Relaxed point defects in Sc2SiO5 (C2/c)

Each is one defect in a periodic cell, named by the atoms that it adds and removes. Nearby atoms may have rearranged, and its site needn't be the most stable one. Unless it was free, the lattice is the bulk crystal's, which may come from another functional.

One O vacancy (O59Sc24Si12), relaxed in r2SCAN:
95
Lattice="-5.1363 0 8.54 -6.8322 9.6384 -0.0018 0 -19.2768 0" pbc="T T T"
Sc -0.679 -17.703 0.106
Sc -0.656 -11.303 0.11
Sc -0.703 -4.859 0.105
O -3.21 -8.989 0.543
O -3.079 -2.706 0.579
O -3.108 3.767 0.578
O -0.753 -13.449 0.929
O -0.725 -0.611 0.892
O -0.728 -7.06 0.953
O -6.373 -6.623 1.145
O -6.402 -0.194 1.149
O -2.518 -11.475 1.176
O -2.513 1.315 1.233
O -6.411 6.242 1.159
Sc -2.741 -13.572 1.335
O -2.533 -5.136 1.267
Sc -2.714 -0.763 1.319
Sc -2.683 -7.169 1.413
O -5.03 -10.633 1.602
Si -3.463 -10.213 1.599
O -5.05 -4.206 1.623
O -5.026 2.209 1.614
Si -3.449 2.589 1.635
Si -3.469 -3.853 1.652
Si -5.938 -0.635 2.641
Si -5.939 5.792 2.649
O -4.361 -13.86 2.684
O -4.359 -7.404 2.712
Si -5.941 -7.054 2.651
O -4.362 -1.019 2.659
Sc -6.667 -10.398 2.943
O -6.88 -8.331 3.03
Sc -6.69 -3.965 2.954
O -6.892 -1.894 3.044
Sc -6.654 2.464 2.959
O -6.888 4.528 3.048
O -2.976 -16.245 3.126
O -2.957 -9.783 3.083
O -2.998 -3.411 3.14
O -8.65 8.995 3.324
O -8.674 -3.816 3.352
O -8.652 2.603 3.378
O -6.283 -12.316 3.715
O -6.329 -5.896 3.714
O -6.281 0.536 3.704
Sc -8.706 -8.044 4.168
Sc -8.722 -1.624 4.174
Sc -8.723 4.791 4.185
Sc -3.223 -14.458 4.412
Sc -3.255 -7.987 4.417
Sc -3.243 -1.576 4.372
O -5.637 -10.184 4.833
O -5.681 -3.764 4.84
O -5.678 2.668 4.856
O -3.304 -18.689 5.155
O -3.286 -12.264 5.208
O -3.318 -5.818 5.21
O -8.985 0.176 5.416
O -8.973 6.616 5.423
O -5.074 -14.182 5.521
O -5.09 -7.747 5.531
O -8.989 -6.304 5.462
O -5.073 -1.328 5.522
Sc -5.274 -12.115 5.6
Sc -5.33 -5.684 5.623
Sc -5.291 0.741 5.598
Si -6.032 -15.44 5.918
Si -6.014 -9.035 5.908
O -7.597 -8.687 5.864
Si -6.022 -2.596 5.905
O -7.598 -2.215 5.877
O -7.609 4.217 5.887
Si -8.5 -12.218 6.912
O -6.915 -11.868 6.934
Si -8.513 0.596 6.915
O -6.934 0.974 6.938
O -6.951 -5.478 6.97
Si -8.536 -6.016 7.052
Sc -9.251 -8.875 7.162
Sc -9.214 -2.553 7.224
Sc -9.252 3.959 7.228
O -9.436 -10.938 7.306
O -9.45 1.876 7.31
O -5.588 -15.88 7.415
O -5.554 -9.476 7.401
O -9.451 -4.64 7.369
O -5.556 -3.051 7.394
O -11.215 -8.983 7.595
O -11.206 -2.643 7.629
O -11.232 3.811 7.649
O -8.877 -13.378 7.978
O -8.861 -0.583 7.965
Sc -11.292 -4.793 8.437
Sc -11.281 1.624 8.442
Sc -11.273 8.038 8.435
